Relaxed crystal structures

KMnO4 (I-42m), relaxed in r2SCAN+U:
{"group": "I-42m", "cell": {"a": 5.541, "c": 6.897}, "sites": [["Mn", "2a", 0, 0, 0], ["K", "2b", 0, 0, 0.5], ["O", "8i", 0.1653, 0.1653, 0.135]]}

KMnO4 (I-42m), relaxed in r2SCAN:
{"group": "I-42m", "cell": {"a": 5.54, "c": 6.898}, "sites": [["Mn", "2a", 0, 0, 0], ["K", "2b", 0, 0, 0.5], ["O", "8i", 0.1654, 0.1654, 0.135]]}
